Relaxed surfaces of Ti (P63/mmc)

Miller indices refer to the conventional cell with roughly a = 2.9 Å, c = 4.7 Å. A slab's termination, or an adsorbate's site, needn't be the most stable one. Unless it was free, the lattice is the bulk crystal's, which may come from another functional.

A (0001) slab with OH added as an adsorbate (HOTi28), relaxed in RPBE with the first 14 atoms held:
30
Lattice="-1.4833 7.7076 0 -7.4166 2.5692 0 0 0 21.7442" pbc="T T F"
Ti -1.483 0.856 6.213
Ti -5.933 3.426 6.213
Ti -2.967 3.426 6.213
Ti -7.417 5.995 6.213
Ti -4.45 5.995 6.213
Ti -1.483 5.995 6.213
Ti -5.933 8.564 6.213
Ti -2.967 1.713 8.382
Ti -7.417 4.282 8.382
Ti -4.45 4.282 8.382
Ti -1.483 4.282 8.382
Ti -5.933 6.851 8.382
Ti -2.967 6.851 8.382
Ti -7.417 9.42 8.382
Ti -2.967 3.426 10.809
Ti -7.382 5.959 10.83
Ti -4.437 6.045 10.831
Ti -5.983 8.552 10.827
Ti -1.462 0.857 10.902
Ti -5.942 3.406 10.901
Ti -1.495 6.012 10.902
Ti -3.038 1.734 12.977
Ti -1.469 4.209 12.979
Ti -4.395 4.332 12.978
Ti -5.935 6.853 13.023
Ti -7.416 4.305 13.096
Ti -2.987 6.84 13.098
Ti -7.396 9.408 13.097
O 0.001 0 14.329
H -7.416 2.571 15.301

A (0001) slab with OH added as an adsorbate (HOTi28), relaxed in RPBE with the first 14 atoms held:
30
Lattice="-1.4833 7.7076 0 -7.4166 2.5692 0 0 0 21.7442" pbc="T T F"
Ti -1.483 0.856 6.213
Ti -5.933 3.426 6.213
Ti -2.967 3.426 6.213
Ti -7.417 5.995 6.213
Ti -4.45 5.995 6.213
Ti -1.483 5.995 6.213
Ti -5.933 8.564 6.213
Ti -2.967 1.713 8.382
Ti -7.417 4.282 8.382
Ti -4.45 4.282 8.382
Ti -1.483 4.282 8.382
Ti -5.933 6.851 8.382
Ti -2.967 6.851 8.382
Ti -7.417 9.42 8.382
Ti -2.935 3.415 10.826
Ti -5.942 3.46 10.828
Ti -5.959 8.542 10.825
Ti -1.42 0.833 10.859
Ti -7.418 5.992 10.909
Ti -1.532 5.95 10.86
Ti -4.461 6.059 10.861
Ti -2.99 1.666 12.95
Ti -4.397 4.282 12.952
Ti -7.444 9.466 12.952
Ti -7.402 4.292 13.133
Ti -1.483 4.26 13.13
Ti -2.965 6.85 13.071
Ti -5.952 6.86 13.126
O -7.415 5.996 14.419
H -7.413 6 15.392
